Relaxed structures from a DFT study of an O vacancy holding one H in amorphous In-Ga-Zn oxide (In:Ga:Zn = 3:2:1)

They can include metastable forms and reference structures, such as a clean host or a free molecule. Learned potentials proposed many of the starting structures, and made any amorphous part.

A periodic cell (Ga24HIn36O101Zn12, charge +1), relaxed in r2SCAN:
174
Lattice="13.0278 0 0 0 13.0278 0 0 0 13.0278" pbc="T T T"
Zn 0.715 8.63 0.036
Ga 2.72 5.59 0.204
O 7.568 5.926 0.177
O 8.482 10.146 0.237
In 3.747 0.83 0.344
O 8.92 0.984 0.318
O 7.029 2.887 0.343
In 6.255 10.984 0.267
O 9.768 7.91 0.633
O 4.416 6.087 0.779
O 4.005 2.971 0.93
In 12.79 5.078 0.919
Ga 10.317 9.772 0.855
O 10.86 11.537 1.031
O 5.74 12.894 1.125
Ga 2.818 10.573 1.214
In 7.649 8.212 1.292
O 1.08 9.997 1.326
In 10.392 2.352 1.402
O 1.779 4.709 1.445
Zn 7.503 4.458 1.582
O 0.299 12.835 1.557
In 7.388 1.193 1.794
O 3.504 8.699 1.892
O 11.688 3.794 1.983
Ga 2.652 3.148 2.2
O 9.293 5.517 2.151
O 6.526 10.151 2.216
O 3.118 0.714 2.329
In 12.564 11.056 2.337
O 1.067 2.297 2.401
O 12.39 6.589 2.373
O 8.616 2.859 2.494
Ga 4.889 6.061 2.58
In 10.432 7.298 2.627
O 11.138 9.445 2.599
O 3.868 11.108 2.638
Ga 1.34 0.512 2.925
O 5.878 7.631 2.924
Ga 4.948 9.43 2.895
O 11.199 1.308 2.989
O 6.14 4.78 2.967
O 8.578 8.249 3.165
In 4.843 12.926 3.213
O 8.41 12.854 3.153
O 6.163 1.559 3.506
Zn 2.712 7.853 3.517
In 12.554 2.892 3.693
O 3.5 6.117 3.752
O 1.145 11.653 3.838
Ga 10.112 0.131 3.855
O 3.461 3.18 3.873
In 9.172 4.32 3.892
Zn 7.555 11.21 3.861
O 11.351 11.777 4.152
In 5.542 3.356 4.446
In 12.821 6.395 4.404
O 0.68 4.521 4.508
In 7.232 7.428 4.526
O 1.109 8.022 4.492
O 4.004 9.233 4.504
Zn 2.895 11.073 4.471
O 0.573 1.096 4.669
O 11.043 4.096 4.689
O 5.878 11.756 4.73
O 11.035 7.617 4.764
In 10.718 9.752 4.799
Zn 7.759 1.365 4.917
O 3.569 12.928 5.021
In 2.631 4.686 5.108
O 7.6 3.594 5.204
O 8.706 6.083 5.211
O 8.887 10.675 5.174
O 9.589 1.015 5.384
In 12.922 12.199 5.505
In 2.176 1.23 6.023
O 6.826 8.897 6.015
O 12.495 10.218 6.122
O 4.464 4.06 6.198
In 1.233 9.062 6.215
Ga 5.17 12.921 6.165
O 6.358 1.272 6.251
In 4.843 9.666 6.334
Ga 11.433 4.325 6.449
O 6.329 6.264 6.387
Ga 7.769 4.988 6.496
O 12.335 5.976 6.617
O 2.433 6.142 6.639
In 10.169 6.98 6.635
O 2.766 10.391 6.573
Zn 10.535 1.415 6.984
O 12.056 2.726 7.035
O 1.848 2.99 7.136
Zn 4.417 5.96 7.078
O 10.191 9.074 7.084
In 8.356 10.253 7.138
O 1.078 12.767 7.155
O 9.864 4.881 7.262
O 3.81 0.838 7.386
O 5.111 11.459 7.399
Ga 6.74 7.756 7.612
Ga 0.949 6.271 7.729
Zn 7.186 1.999 7.812
O 4.794 7.917 7.758
In 3.855 2.998 7.949
O 0.485 8.134 7.894
O 8.453 7.05 7.996
Zn 11.833 9.559 7.979
O 7.439 4.095 8.054
In 3.059 11.952 8.096
O 11.208 12.955 8.099
O 9.053 1.807 8.266
Ga 0.315 3.088 8.319
O 7.915 11.904 8.399
O 7.066 9.337 8.614
O 0.638 4.866 8.94
O 4.363 4.976 8.894
O 5.652 2.307 9.034
In 9.33 3.823 9.131
In 0.003 12.746 9.078
In 6.086 11.098 9.343
In 9.472 12.946 9.3
O 2.441 7.109 9.385
Ga 3.995 8.201 9.412
O 12.355 10.653 9.41
O 11.311 3.676 9.63
O 4.026 9.982 9.592
O 1.865 12.11 9.747
O 0.242 1.848 9.757
O 3.113 2.321 9.812
In 6.271 4.309 9.77
Ga 8.62 7.053 9.85
Zn 0.91 8.258 9.922
O 4.565 12.468 10.044
Ga 4.593 1.257 10.153
O 6.931 6.4 10.193
O 12.226 7.448 10.187
Ga 3.414 5.745 10.286
In 12.085 5.423 10.505
O 9.719 5.727 10.531
O 7.904 3.228 10.602
O 9.216 8.52 10.793
O 9.735 11.462 10.898
O 9.925 1.183 10.965
O 4.464 7.207 10.974
In 1.686 2.922 11.145
In 3.039 11.061 11.115
Ga 12.639 10.519 11.202
In 11.606 2.442 11.277
O 1.3 9.643 11.287
O 6.843 10.883 11.288
Ga 8.536 10.132 11.364
O 5.409 4.724 11.644
O 2.642 4.763 11.576
Zn 10.955 7.915 11.619
O 12.616 12.345 11.656
O 5.013 1.62 11.893
O 13.002 3.933 11.894
Ga 6.265 6.45 11.939
Ga 8.502 2.385 12.078
O 11.593 6.139 12.548
O 11.84 9.429 12.513
In 10.421 12.698 12.451
O 1.831 1.478 12.565
O 9.943 3.486 12.621
Ga 5.333 3.266 12.731
O 2.049 7.275 12.814
O 6.198 8.148 12.822
O 4.187 10.22 12.809
H 11.718 1.421 12.913
In 9.595 5.595 12.864
O 2.507 12.052 12.949
Ga 0.844 13.008 12.872
In 4.064 8.105 12.954

A periodic cell (Ga24HIn36O101Zn12, charge +1), relaxed in HSE06:
174
Lattice="13.0278 0 0 0 13.0278 0 0 0 13.0278" pbc="T T T"
Zn 0.741 8.651 0.015
O 7.589 5.796 0.122
Ga 2.716 5.613 0.174
O 8.535 10.176 0.231
In 6.195 11.047 0.231
In 3.709 0.852 0.348
O 7.018 2.838 0.342
O 8.946 0.998 0.354
O 9.75 7.921 0.646
O 4.403 6.087 0.786
Ga 10.354 9.772 0.837
O 3.975 2.98 0.897
In 12.771 5.109 0.919
O 10.914 11.531 1.007
O 5.749 12.924 1.133
Ga 2.826 10.577 1.194
In 7.654 8.353 1.296
O 1.087 10.017 1.308
In 10.38 2.384 1.414
O 1.755 4.746 1.408
Zn 7.497 4.444 1.576
O 0.325 12.84 1.564
In 7.404 1.193 1.818
O 3.497 8.705 1.879
O 11.71 3.793 1.962
O 6.462 10.094 2.06
Ga 2.637 3.208 2.166
O 9.3 5.527 2.167
O 3.126 0.699 2.328
In 12.579 11.066 2.331
O 1.086 2.318 2.407
O 12.355 6.594 2.385
O 8.612 2.875 2.507
Ga 4.888 6.082 2.581
In 10.405 7.315 2.623
O 11.151 9.463 2.603
O 3.881 11.119 2.609
Ga 1.354 0.536 2.922
O 6.126 4.787 2.948
Ga 4.941 9.434 2.87
O 11.218 1.345 2.982
O 5.856 7.642 2.975
O 8.566 8.274 3.167
In 4.851 12.935 3.2
O 8.46 12.872 3.161
O 6.167 1.566 3.525
Zn 2.715 7.871 3.519
In 12.566 2.917 3.675
O 3.493 6.134 3.746
O 3.467 3.242 3.815
O 1.147 11.63 3.836
Ga 10.149 0.183 3.868
In 9.166 4.35 3.893
Zn 7.645 11.389 4.11
O 11.354 11.797 4.159
In 5.52 3.38 4.402
In 12.803 6.414 4.399
Zn 2.915 11.084 4.446
O 0.671 4.543 4.5
In 7.236 7.455 4.525
O 1.118 8.005 4.52
O 4.005 9.279 4.495
O 0.603 1.085 4.659
O 11.028 4.081 4.681
O 5.876 11.772 4.705
O 11.008 7.63 4.766
In 10.74 9.757 4.792
Zn 7.78 1.477 4.965
O 3.583 12.931 5.018
In 2.626 4.7 5.077
O 7.579 3.611 5.189
O 8.676 6.091 5.219
O 8.941 10.65 5.298
O 9.605 1.046 5.394
In 12.943 12.18 5.481
In 2.17 1.196 6.041
O 6.814 8.886 6.025
O 12.487 10.21 6.112
O 4.439 4.018 6.177
In 1.224 9.073 6.216
Ga 5.173 12.91 6.166
O 6.406 1.206 6.294
In 4.829 9.637 6.343
Ga 11.416 4.326 6.436
O 6.306 6.245 6.401
Ga 7.744 4.988 6.502
O 12.313 5.978 6.587
O 2.422 6.095 6.643
In 10.148 6.97 6.631
O 2.763 10.371 6.591
Zn 10.533 1.412 7.017
O 12.04 2.743 7.045
O 1.845 2.943 7.146
Zn 4.4 5.931 7.083
O 1.061 12.744 7.14
O 10.21 9.018 7.158
In 8.406 10.184 7.242
O 9.855 4.885 7.257
O 3.807 0.815 7.384
O 5.114 11.434 7.384
Ga 6.718 7.737 7.603
Ga 0.919 6.252 7.695
O 4.781 7.912 7.756
Zn 7.173 1.974 7.859
In 3.842 2.986 7.947
O 0.502 8.118 7.88
O 8.429 7.047 7.994
Zn 11.864 9.517 8
O 7.441 4.08 8.056
In 3.074 11.931 8.087
O 11.205 12.976 8.15
O 9.043 1.79 8.295
Ga 0.316 3.076 8.309
O 7.948 11.844 8.461
O 7.037 9.308 8.627
O 0.593 4.861 8.905
O 4.367 4.952 8.892
O 5.629 2.304 9.046
In 9.317 3.816 9.131
In 0.01 12.74 9.072
In 6.082 11.081 9.347
In 9.477 12.946 9.331
O 2.467 7.103 9.389
Ga 4.01 8.194 9.421
O 12.349 10.663 9.407
O 4.037 9.973 9.604
O 11.274 3.67 9.656
O 1.872 12.096 9.716
O 0.232 1.849 9.751
O 3.097 2.316 9.809
In 6.272 4.295 9.77
Ga 8.605 7.055 9.848
Zn 0.934 8.215 9.935
O 4.569 12.457 10.025
Ga 4.568 1.244 10.15
O 6.935 6.365 10.199
O 12.246 7.421 10.183
Ga 3.438 5.74 10.285
In 12.069 5.409 10.499
O 9.729 5.756 10.526
O 7.903 3.223 10.605
O 9.203 8.536 10.773
O 9.738 11.481 10.922
O 9.907 1.187 10.993
O 4.482 7.198 10.971
In 1.675 2.925 11.142
In 3.021 11.052 11.097
Ga 12.634 10.522 11.192
In 11.599 2.439 11.282
O 1.292 9.649 11.264
O 6.842 10.879 11.298
Ga 8.546 10.147 11.376
O 5.393 4.694 11.634
O 2.628 4.769 11.557
Zn 10.948 7.911 11.577
O 12.627 12.338 11.655
O 4.979 1.593 11.893
O 12.994 3.937 11.869
Ga 6.291 6.394 11.949
Ga 8.508 2.386 12.087
O 11.582 6.137 12.546
O 11.838 9.414 12.486
In 10.42 12.709 12.471
O 1.81 1.48 12.553
O 9.941 3.488 12.633
Ga 5.334 3.235 12.72
O 2.081 7.303 12.788
O 6.23 8.065 12.837
O 4.17 10.208 12.778
H 11.74 1.414 12.895
In 9.6 5.598 12.86
O 2.516 12.06 12.925
Ga 0.841 13.003 12.87
In 4.107 8.098 12.955

A periodic cell (Ga24HIn36O101Zn12, charge -1), relaxed in r2SCAN:
174
Lattice="13.0278 0 0 0 13.0278 0 0 0 13.0278" pbc="T T T"
Zn 0.729 8.628 0.035
Ga 2.742 5.592 0.201
O 7.585 5.917 0.167
O 8.512 10.147 0.227
In 3.771 0.824 0.337
O 8.936 0.98 0.299
O 7.052 2.886 0.328
In 6.271 11 0.259
O 9.789 7.905 0.617
O 4.44 6.088 0.77
Ga 10.34 9.777 0.848
O 4.028 2.967 0.925
In 12.818 5.081 0.908
O 10.877 11.547 1.031
O 5.749 12.91 1.122
Ga 2.839 10.568 1.212
In 7.669 8.22 1.282
O 1.1 9.993 1.328
In 10.419 2.35 1.381
O 1.806 4.704 1.441
Zn 7.525 4.456 1.571
O 0.321 12.833 1.55
In 7.409 1.195 1.786
O 3.53 8.7 1.883
O 11.707 3.798 1.971
O 9.32 5.519 2.135
Ga 2.673 3.137 2.196
O 6.548 10.157 2.21
O 3.135 0.726 2.325
In 12.584 11.057 2.338
O 1.081 2.294 2.382
O 12.42 6.594 2.352
O 8.643 2.863 2.475
Ga 4.917 6.062 2.571
In 10.458 7.3 2.615
O 11.162 9.442 2.582
O 3.882 11.112 2.639
Ga 1.357 0.511 2.922
O 6.154 4.766 2.948
O 5.91 7.629 2.905
Ga 4.973 9.433 2.89
O 11.211 1.308 2.973
O 8.432 12.844 3.116
O 8.607 8.257 3.152
In 4.862 12.933 3.21
O 6.191 1.567 3.503
Zn 2.743 7.858 3.52
In 12.573 2.889 3.683
O 3.527 6.116 3.744
Ga 10.124 0.123 3.832
Zn 7.571 11.209 3.843
O 1.16 11.671 3.836
O 3.473 3.174 3.872
In 9.195 4.327 3.878
O 11.368 11.778 4.134
In 5.56 3.36 4.443
In 12.849 6.404 4.39
O 0.7 4.523 4.488
In 7.261 7.445 4.523
O 1.131 8.03 4.477
O 4.031 9.226 4.495
Zn 2.908 11.081 4.478
O 0.581 1.11 4.661
O 11.061 4.076 4.68
O 11.063 7.617 4.75
O 5.901 11.768 4.722
In 10.731 9.755 4.793
Zn 7.777 1.39 4.915
O 3.592 12.94 5.014
In 2.648 4.689 5.102
O 7.626 3.596 5.193
O 8.736 6.084 5.197
O 8.905 10.689 5.155
O 9.601 1.012 5.363
In 12.925 12.215 5.509
In 2.197 1.248 6.007
O 6.855 8.906 6.018
O 12.51 10.226 6.115
O 6.375 1.285 6.247
O 4.485 4.069 6.19
In 1.251 9.072 6.206
Ga 5.192 12.927 6.161
In 4.863 9.669 6.331
Ga 11.454 4.322 6.436
O 6.358 6.267 6.38
Ga 7.799 4.991 6.487
O 12.362 5.967 6.61
O 2.456 6.147 6.633
In 10.198 6.985 6.629
O 2.788 10.407 6.556
Zn 10.555 1.412 6.96
O 12.076 2.723 7.028
O 1.863 3.004 7.135
Zn 4.444 5.966 7.067
O 10.206 9.082 7.075
In 8.377 10.27 7.13
O 1.104 12.785 7.148
O 9.88 4.869 7.247
O 3.831 0.85 7.379
O 5.132 11.47 7.395
Ga 6.768 7.762 7.611
Ga 0.97 6.275 7.723
Zn 7.209 1.991 7.814
O 4.819 7.912 7.755
In 3.875 3.001 7.939
O 0.502 8.137 7.888
O 7.456 4.091 8.041
O 8.476 7.038 7.99
Zn 11.851 9.554 7.972
In 3.074 11.963 8.088
O 11.229 12.947 8.066
O 9.082 1.809 8.252
Ga 0.329 3.095 8.317
O 7.921 11.926 8.389
O 7.099 9.335 8.624
O 0.664 4.872 8.945
O 4.381 4.975 8.887
O 5.674 2.307 9.031
In 9.354 3.823 9.116
In 0.021 12.75 9.061
In 6.106 11.102 9.335
In 9.5 12.938 9.281
O 2.458 7.111 9.382
Ga 4.018 8.201 9.405
O 12.37 10.661 9.403
O 11.339 3.677 9.616
O 4.048 9.981 9.587
O 1.878 12.114 9.747
O 0.258 1.848 9.755
O 3.134 2.323 9.805
In 6.292 4.31 9.758
Ga 8.644 7.049 9.841
Zn 0.926 8.267 9.91
O 4.579 12.468 10.047
Ga 4.612 1.256 10.144
O 6.955 6.393 10.189
O 12.238 7.46 10.181
Ga 3.428 5.743 10.276
In 12.105 5.431 10.493
O 9.74 5.717 10.518
O 7.926 3.22 10.585
O 9.237 8.514 10.789
O 9.761 11.454 10.884
O 9.956 1.178 10.951
O 4.484 7.2 10.967
In 1.705 2.923 11.136
In 3.058 11.062 11.109
Ga 12.655 10.524 11.193
In 11.628 2.441 11.266
O 1.314 9.646 11.284
O 6.867 10.89 11.281
Ga 8.554 10.128 11.351
O 5.429 4.72 11.634
O 2.664 4.762 11.573
Zn 10.974 7.919 11.622
O 12.629 12.349 11.659
O 5.035 1.623 11.883
O 13.022 3.933 11.889
Ga 6.282 6.446 11.932
Ga 8.52 2.381 12.063
In 10.436 12.691 12.44
O 11.618 6.139 12.534
O 11.857 9.438 12.511
O 1.853 1.477 12.555
O 9.96 3.486 12.605
Ga 5.353 3.264 12.725
O 2.067 7.275 12.809
O 6.221 8.146 12.806
O 4.207 10.224 12.804
H 11.731 1.439 12.917
In 9.617 5.599 12.855
In 4.086 8.109 12.942
Ga 0.865 13.007 12.866
O 2.522 12.05 12.951

A periodic cell (Ga24HIn36O101Zn12, charge -1), relaxed in HSE06:
174
Lattice="13.0278 0 0 0 13.0278 0 0 0 13.0278" pbc="T T T"
Zn 0.755 8.652 0.015
O 7.602 5.836 0.136
Ga 2.744 5.612 0.18
O 8.54 10.165 0.231
In 6.241 11.04 0.249
In 3.746 0.837 0.337
O 8.96 0.994 0.327
O 7.045 2.85 0.326
O 9.78 7.913 0.625
O 4.433 6.092 0.78
Ga 10.37 9.774 0.832
O 4.006 2.97 0.893
In 12.804 5.098 0.909
O 10.916 11.54 1.007
O 5.762 12.928 1.125
Ga 2.852 10.576 1.201
In 7.682 8.314 1.288
O 1.111 10.012 1.316
In 10.402 2.377 1.401
O 1.79 4.73 1.409
Zn 7.519 4.449 1.569
O 0.339 12.84 1.554
In 7.42 1.198 1.797
O 3.539 8.715 1.883
O 11.739 3.779 1.951
O 9.338 5.519 2.147
Ga 2.667 3.184 2.168
O 6.539 10.154 2.159
O 3.143 0.712 2.319
In 12.595 11.067 2.328
O 1.106 2.309 2.397
O 12.396 6.59 2.363
O 8.633 2.88 2.484
Ga 4.919 6.086 2.577
In 10.444 7.307 2.609
O 11.173 9.454 2.578
O 3.901 11.125 2.617
Ga 1.372 0.525 2.921
O 6.152 4.788 2.945
O 5.897 7.65 2.942
Ga 4.977 9.451 2.887
O 11.214 1.33 2.971
O 8.6 8.26 3.15
O 8.453 12.863 3.124
In 4.867 12.952 3.201
O 6.189 1.584 3.504
Zn 2.75 7.884 3.531
In 12.584 2.9 3.671
O 3.527 6.141 3.745
Ga 10.141 0.15 3.844
O 3.494 3.24 3.818
O 1.168 11.659 3.828
In 9.185 4.343 3.884
Zn 7.598 11.255 3.891
O 11.371 11.787 4.133
In 5.555 3.382 4.418
In 12.838 6.418 4.385
O 0.694 4.539 4.484
In 7.264 7.459 4.521
O 1.141 8.012 4.511
O 4.033 9.274 4.498
Zn 2.93 11.093 4.466
O 0.602 1.101 4.655
O 11.045 4.049 4.672
O 11.045 7.626 4.744
O 5.907 11.801 4.687
In 10.734 9.758 4.782
Zn 7.778 1.412 4.93
O 3.596 12.947 5.013
In 2.648 4.705 5.071
O 7.612 3.609 5.188
O 8.714 6.091 5.202
O 8.912 10.66 5.187
O 9.608 1.02 5.372
In 12.945 12.196 5.478
In 2.185 1.218 6.03
O 6.833 8.893 6.016
O 12.498 10.223 6.105
O 4.462 4.037 6.176
In 1.234 9.082 6.215
Ga 5.197 12.911 6.153
O 6.4 1.241 6.271
Ga 11.429 4.32 6.423
O 6.347 6.252 6.396
In 4.839 9.633 6.36
Ga 7.786 4.989 6.494
O 12.331 5.967 6.579
O 2.444 6.099 6.641
In 10.176 6.986 6.619
O 2.78 10.385 6.584
Zn 10.546 1.404 6.986
O 12.053 2.739 7.043
O 1.856 2.961 7.149
Zn 4.432 5.94 7.079
O 10.202 9.061 7.097
O 1.084 12.762 7.134
O 9.865 4.873 7.242
In 8.386 10.244 7.156
O 3.826 0.833 7.38
O 5.134 11.448 7.379
Ga 6.761 7.749 7.602
Ga 0.93 6.251 7.681
Zn 7.194 1.981 7.837
O 4.816 7.9 7.766
In 3.863 2.991 7.939
O 0.506 8.113 7.876
O 7.457 4.085 8.049
O 8.468 7.042 7.996
Zn 11.849 9.549 7.975
In 3.087 11.952 8.08
O 11.221 12.965 8.119
O 9.067 1.797 8.274
Ga 0.326 3.084 8.31
O 7.944 11.887 8.424
O 7.078 9.327 8.61
O 0.617 4.87 8.912
O 4.386 4.956 8.893
O 5.657 2.309 9.04
In 9.342 3.812 9.114
In 0.027 12.745 9.054
In 6.109 11.092 9.338
In 9.495 12.941 9.306
O 2.493 7.118 9.401
Ga 4.044 8.195 9.428
O 12.362 10.665 9.4
O 11.301 3.675 9.647
O 4.073 9.971 9.61
O 1.883 12.097 9.72
O 0.249 1.85 9.752
O 3.123 2.322 9.806
In 6.295 4.303 9.762
Ga 8.635 7.054 9.847
Zn 0.943 8.233 9.909
O 4.583 12.462 10.027
Ga 4.595 1.248 10.14
O 6.962 6.372 10.203
O 12.259 7.432 10.19
Ga 3.451 5.744 10.282
In 12.092 5.417 10.495
O 9.748 5.747 10.53
O 7.929 3.226 10.593
O 9.227 8.531 10.779
O 9.753 11.477 10.909
O 9.937 1.185 10.971
O 4.51 7.19 10.983
In 1.699 2.925 11.137
In 3.052 11.057 11.095
Ga 12.656 10.525 11.184
In 11.625 2.438 11.272
O 1.311 9.651 11.263
O 6.864 10.884 11.293
Ga 8.56 10.142 11.365
O 5.423 4.697 11.632
O 2.653 4.77 11.561
Zn 10.97 7.912 11.594
O 12.64 12.34 11.66
O 5.012 1.598 11.882
O 13.019 3.933 11.868
Ga 6.3 6.411 11.947
Ga 8.533 2.382 12.069
O 1.842 1.475 12.543
O 11.61 6.129 12.541
O 11.858 9.426 12.488
In 10.441 12.706 12.454
O 9.962 3.486 12.621
Ga 5.356 3.236 12.713
O 2.1 7.302 12.803
O 6.245 8.095 12.836
O 4.207 10.219 12.792
H 11.751 1.426 12.893
In 9.619 5.596 12.851
O 2.534 12.054 12.93
Ga 0.866 13.002 12.864
In 4.119 8.109 12.955

A periodic cell (Ga24HIn36O101Zn12, charge +1), relaxed in r2SCAN:
174
Lattice="13.0278 0 0 0 13.0278 0 0 0 13.0278" pbc="T T T"
Zn 0.749 8.682 0.01
O 7.674 5.84 0.072
O 8.63 10.557 0.097
Ga 2.639 5.638 0.158
In 6.258 11.009 0.172
In 3.827 0.893 0.387
O 7.004 2.897 0.363
O 8.894 0.984 0.664
O 4.362 6.078 0.743
O 9.675 8.133 0.688
In 12.632 5.055 0.821
Ga 10.39 9.851 0.862
O 11.004 11.589 0.893
O 3.986 3.038 0.982
O 5.762 12.897 1.147
Ga 2.874 10.563 1.173
O 1.123 10.054 1.285
O 1.673 4.798 1.409
In 7.633 8.194 1.395
In 10.291 2.355 1.5
O 0.313 12.913 1.543
Zn 7.595 4.562 1.616
O 3.519 8.656 1.846
In 7.305 1.285 1.937
O 11.574 3.832 1.998
O 6.49 10.025 1.986
Ga 2.584 3.295 2.188
O 3.139 0.661 2.334
O 1.057 2.34 2.322
O 12.31 6.609 2.261
In 12.61 11.117 2.306
O 8.924 5.774 2.535
Ga 4.875 6.037 2.535
O 8.566 2.956 2.592
In 10.366 7.322 2.575
O 11.229 9.506 2.6
O 3.901 11.049 2.632
O 6.034 4.669 2.824
Ga 4.982 9.371 2.82
Ga 1.372 0.574 2.905
O 5.956 7.554 2.899
O 11.242 1.338 3.017
In 4.847 12.843 3.213
O 8.632 8.499 3.267
O 8.412 12.997 3.412
Zn 2.74 7.815 3.493
O 6.066 1.513 3.599
In 12.565 2.931 3.653
O 3.496 6.064 3.722
O 1.174 11.663 3.791
O 3.36 3.143 3.891
Ga 10.184 0.225 3.987
In 9.174 4.363 4.026
O 11.38 11.826 4.162
In 12.808 6.418 4.296
Zn 7.694 11.408 4.284
In 5.46 3.372 4.36
O 0.698 4.553 4.427
O 1.115 8.032 4.425
O 4.068 9.149 4.441
Zn 2.887 11.019 4.426
In 7.339 7.465 4.506
O 0.638 1.12 4.628
O 11.1 4.179 4.68
O 11.009 7.6 4.734
In 10.772 9.742 4.744
O 5.874 11.638 4.775
Zn 7.841 1.467 4.993
O 3.626 12.876 5.025
O 7.495 3.599 5.199
In 2.613 4.67 5.154
O 8.658 6.06 5.357
O 9.073 10.748 5.392
O 9.71 1.202 5.471
In 12.994 12.183 5.464
In 2.271 1.259 5.933
O 6.9 8.944 6.007
O 12.536 10.193 6.083
O 4.522 4.055 6.174
In 1.263 8.996 6.194
In 4.919 9.738 6.21
Ga 5.21 12.92 6.186
O 6.514 1.132 6.336
O 6.208 6.324 6.308
Ga 11.619 4.372 6.415
Ga 7.529 5.01 6.46
O 12.489 6.037 6.527
O 2.783 10.38 6.461
O 2.458 6.196 6.612
In 10.197 6.938 6.641
O 12.174 2.746 7.002
O 1.991 3.06 7.004
Zn 10.633 1.468 7.106
Zn 4.379 6.015 7.061
O 1.132 12.8 7.091
O 10.273 8.964 7.225
O 10.123 4.921 7.312
In 8.494 10.161 7.29
O 3.868 0.859 7.355
O 5.109 11.457 7.408
Ga 6.695 7.798 7.553
Ga 0.99 6.301 7.733
O 4.786 7.999 7.707
Zn 7.26 1.937 7.876
In 3.978 2.992 7.934
O 8.371 7.032 7.886
O 0.547 8.159 7.946
O 7.5 4.096 8.02
Zn 11.938 9.532 7.969
In 3.064 11.924 8.008
Ga 0.503 3.067 8.207
O 11.213 0.011 8.257
O 9.109 1.83 8.375
O 7.945 11.85 8.414
O 7.113 9.276 8.682
O 0.626 4.845 8.87
O 4.456 4.999 8.857
In 9.422 3.873 9.02
In 0.084 12.792 9.025
O 5.776 2.314 9.101
In 6.097 11.098 9.327
O 2.508 7.06 9.357
Ga 4.007 8.23 9.372
O 12.433 10.694 9.351
In 9.424 12.943 9.387
O 0.464 1.865 9.599
O 4.018 10.013 9.551
Ga 8.612 7.156 9.7
O 1.948 12.16 9.68
O 3.234 2.399 9.808
O 11.258 3.511 9.845
In 6.349 4.342 9.761
Zn 1.015 8.161 10.028
O 9.806 5.794 10.132
O 4.655 12.491 10.132
Ga 4.661 1.279 10.204
O 7.008 6.401 10.2
Ga 3.533 5.728 10.295
O 12.376 7.345 10.403
In 12.137 5.309 10.47
O 8.085 3.635 10.788
O 9.267 8.458 10.807
O 9.945 11.338 10.797
O 4.526 7.25 10.925
In 1.692 2.925 11.086
Ga 12.577 10.409 11.125
In 3.055 11.096 11.081
O 8.553 0.674 11.15
O 6.872 10.746 11.225
O 1.314 9.682 11.257
Ga 8.604 10.096 11.251
In 11.616 2.201 11.418
O 2.624 4.787 11.534
O 5.392 4.774 11.609
O 12.904 12.263 11.615
H 12.093 12.825 11.693
Zn 10.929 7.763 11.764
O 5.053 1.714 11.935
O 12.999 3.886 11.934
Ga 6.324 6.46 11.924
Ga 8.283 2.237 12.069
In 9.309 5.117 12.087
O 1.941 1.511 12.528
O 11.225 5.923 12.484
O 11.861 9.363 12.494
O 9.902 3.167 12.593
In 9.66 12.463 12.597
O 2.061 7.331 12.712
Ga 5.304 3.374 12.782
O 6.257 8.085 12.847
O 4.202 10.199 12.751
Ga 1.005 0.022 12.93
In 4.106 8.093 12.906
O 2.616 12.082 12.955
